Relaxed structures: In0.125Al0.5625Ga0.3125N/GaN on GaN(0001)

Each layer is strained to the substrate's lattice, and an alloy is one quasirandom cell.

A superlattice of the two layers (Al13Ga31In4N48), relaxed in r2SCAN:
96
Lattice="6.364 0 0 -3.182 5.5114 0 0 0 30.9636" pbc="T T T"
N -0.125 1.882 0.576
N 3.309 1.911 0.65
N -1.615 4.462 0.576
N 1.621 4.61 0.666
Al 4.794 0.923 1.243
Al 3.196 3.69 1.243
In 1.576 0.91 1.282
Ga -0.01 3.668 1.279
N 4.917 0.893 3.131
N 3.232 3.812 3.131
N -0.037 3.653 3.269
N 1.471 0.849 3.396
Ga 1.608 4.603 3.829
Al -0.012 1.835 3.895
In 3.221 1.859 3.896
Al -1.599 4.584 3.895
N -0.022 1.875 5.803
N -1.569 4.555 5.803
N 1.555 4.572 5.805
N 3.178 1.835 6.001
Al -0.004 3.672 6.428
Ga 1.56 0.901 6.475
Ga 4.785 0.898 6.493
Ga 3.17 3.695 6.493
N 0.009 3.679 8.329
N 1.582 0.913 8.449
N 4.78 0.902 8.431
N 3.171 3.689 8.431
Al 3.198 1.846 8.972
Al -0.016 1.858 8.955
Al -1.581 4.569 8.955
Al 1.58 4.587 8.993
N -0.123 1.889 10.812
N -1.607 4.46 10.812
N 3.303 1.907 10.864
N 1.613 4.606 10.893
In 1.575 0.909 11.524
Al 4.79 0.925 11.473
Ga -0.01 3.668 11.537
Al 3.196 3.686 11.473
N 4.912 0.894 13.363
N 3.23 3.807 13.363
N -0.035 3.654 13.52
N 1.473 0.85 13.633
Al -0.015 1.831 14.13
In 3.221 1.86 14.145
Al -1.604 4.583 14.13
Ga 1.613 4.606 14.071
N -0.025 1.835 16.032
N -1.606 4.572 16.032
N 1.592 4.593 16.049
N 3.179 1.835 16.251
Ga 1.557 0.899 16.712
Ga -0.008 3.67 16.691
Ga 4.785 0.904 16.753
Ga 3.175 3.692 16.753
N 1.574 0.909 18.667
N 4.78 0.909 18.693
N -0.003 3.673 18.653
N 3.177 3.685 18.693
Ga -0.001 1.839 19.31
Ga 3.173 1.832 19.286
Ga -1.59 4.591 19.31
Ga 1.582 4.588 19.32
N 3.179 1.836 21.243
N 0 1.84 21.257
N -1.588 4.592 21.257
N 1.586 4.59 21.264
Ga 1.592 0.919 21.884
Ga 4.771 0.921 21.881
Ga -0.002 3.673 21.897
Ga 3.183 3.671 21.881
N 1.593 0.92 23.833
N 4.775 0.922 23.832
N 0 3.674 23.843
N 3.186 3.674 23.832
Ga 0.004 1.836 24.47
Ga 3.183 1.838 24.466
Ga -1.59 4.597 24.47
Ga 1.595 4.595 24.458
N 0.007 1.836 26.423
N 3.185 1.839 26.417
N -1.588 4.599 26.423
N 1.598 4.597 26.404
Ga 4.775 0.917 27.044
Ga 0.01 3.68 27.038
Ga 3.181 3.676 27.044
Ga 1.599 0.923 27.068
N 1.603 0.925 29.032
N 4.773 0.913 28.992
N 0.017 3.684 28.983
N 3.177 3.677 28.992
Ga -0.012 1.853 29.613
Ga -1.583 4.575 29.613
Ga 3.207 1.851 29.652
Ga 1.595 4.595 29.654
